Relaxed structures: CdSe/Zn0.3125Cd0.5Mg0.1875S0.1875Te0.8125 on CdSe(001)

Each layer is strained to the substrate's lattice, and an alloy is one quasirandom cell.

Bulk Zn0.3125Cd0.5Mg0.1875S0.1875Te0.8125, strained in its (001) plane (8 Cd, 3 Mg, 3 S, 13 Te and 5 Zn atoms), relaxed in r2SCAN+rVV10:
32
Lattice="8.6479 0 0 0 8.6479 0 0 0 12.7763" pbc="T T T"
Mg 8.588 4.552 0.577
Zn 4.399 4.319 0.818
Zn 8.438 8.551 0.784
Cd 4.504 0.01 0.958
Te 2.172 4.369 2.196
Te 1.997 8.561 2.249
S 6.654 0.047 2.373
Te 6.504 4.247 2.355
Zn 6.551 1.983 3.738
Cd 2.13 2.156 3.892
Cd 6.624 6.606 3.892
Cd 2.003 6.448 4.076
Te 4.477 2.123 5.413
Te 8.499 2.177 5.487
Te 4.371 6.478 5.54
S 8.578 6.457 5.565
Mg 8.587 4.498 7.018
Cd 8.56 8.521 7.072
Cd 4.385 0.009 7.248
Cd 4.435 4.28 7.267
Te 2.074 4.336 8.783
Te 2.097 8.619 8.805
Te 6.633 4.376 9
Te 6.529 8.611 9.019
Mg 2.131 2.141 10.438
Zn 6.539 2.171 10.443
Cd 1.988 6.498 10.621
Zn 6.621 6.497 10.595
Te 4.412 2.224 12.002
Te 4.433 6.424 12.05
Te 8.573 2.083 12.07
S 8.472 6.644 12.078

A superlattice of the two layers (36 Cd, 4 Mg, 5 S, 24 Se, 19 Te and 8 Zn atoms), relaxed in r2SCAN:
96
Lattice="8.6479 0 0 0 8.6479 0 0 0 37.4978" pbc="T T T"
Cd 8.599 4.424 0.632
Cd 4.38 4.234 0.704
Cd 8.64 8.525 0.665
Cd 4.333 0.035 0.808
Se 2.145 4.305 2.166
Se 6.511 4.318 2.273
Se 2.124 8.634 2.255
Se 6.525 8.623 2.287
Cd 6.517 2.149 3.797
Cd 2.124 2.174 3.76
Cd 2.165 6.441 3.757
Cd 6.477 6.468 3.821
Se 4.31 2.158 5.283
Se 0.014 6.471 5.324
Se 4.303 6.472 5.327
Se 0.007 2.159 5.351
Cd 4.313 0.006 6.84
Cd 4.317 4.3 6.849
Cd 8.64 4.325 6.875
Cd 8.643 8.63 6.866
Se 2.161 4.319 8.396
Se 6.471 4.319 8.4
Se 2.162 8.646 8.395
Se 6.469 8.646 8.397
Cd 2.149 2.16 9.929
Cd 6.474 2.161 9.944
Cd 2.153 6.482 9.926
Cd 6.467 6.481 9.939
Se 4.302 2.185 11.475
Se 8.644 2.161 11.476
Se 4.303 6.469 11.478
Se 8.642 6.487 11.469
Cd 4.293 0.003 12.974
Cd 0.019 4.327 13.009
Cd 4.274 4.327 13.049
Cd 8.647 8.645 13.014
Se 6.453 0.01 14.503
Se 6.486 4.326 14.519
Se 2.128 4.339 14.627
Se 2.163 8.645 14.554
Cd 6.458 2.161 16.042
Cd 6.47 6.498 16.027
Cd 2.153 2.128 16.124
Cd 2.143 6.532 16.159
Se 8.593 2.052 17.612
Se 4.34 2.249 17.637
Se 4.363 6.417 17.632
Se 8.571 6.627 17.648
Mg 8.608 4.32 18.821
Zn 4.349 4.342 18.976
Cd 4.485 0.005 19.111
Zn 8.486 0.041 19.07
Te 2.177 4.357 20.438
Te 6.462 4.236 20.533
Te 2.042 8.619 20.504
S 6.633 0.083 20.561
Zn 6.54 1.995 21.958
Cd 6.635 6.606 22.058
Cd 2.188 2.183 22.179
Cd 2.008 6.462 22.279
Te 4.518 2.13 23.693
Te 8.506 2.204 23.7
Te 4.388 6.484 23.738
S 8.576 6.477 23.765
Mg 8.578 4.529 25.234
Cd 8.57 8.542 25.286
Cd 4.446 4.311 25.504
Cd 4.396 8.634 25.489
Te 2.071 4.36 26.996
Te 2.102 8.645 27.04
Te 6.647 4.381 27.231
Te 6.55 8.604 27.252
Mg 2.133 2.18 28.665
Zn 6.543 2.171 28.672
Cd 2.007 6.512 28.848
Zn 6.662 6.494 28.839
Te 4.415 2.235 30.235
Te 8.577 2.086 30.303
Te 4.457 6.421 30.276
S 8.498 6.625 30.328
Mg 8.576 4.535 31.614
Zn 4.411 4.326 31.84
Zn 8.447 8.547 31.796
Cd 4.525 0.009 31.959
Te 2.176 4.38 33.206
Te 2.012 8.544 33.242
S 6.666 0.034 33.393
Te 6.506 4.258 33.405
Zn 6.576 1.972 34.759
Cd 2.136 2.147 34.862
Cd 6.644 6.613 34.971
Cd 2.001 6.449 35.098
Te 4.471 2.082 36.393
Te 8.541 2.133 36.503
Te 4.355 6.501 36.585
S 8.611 6.487 36.624
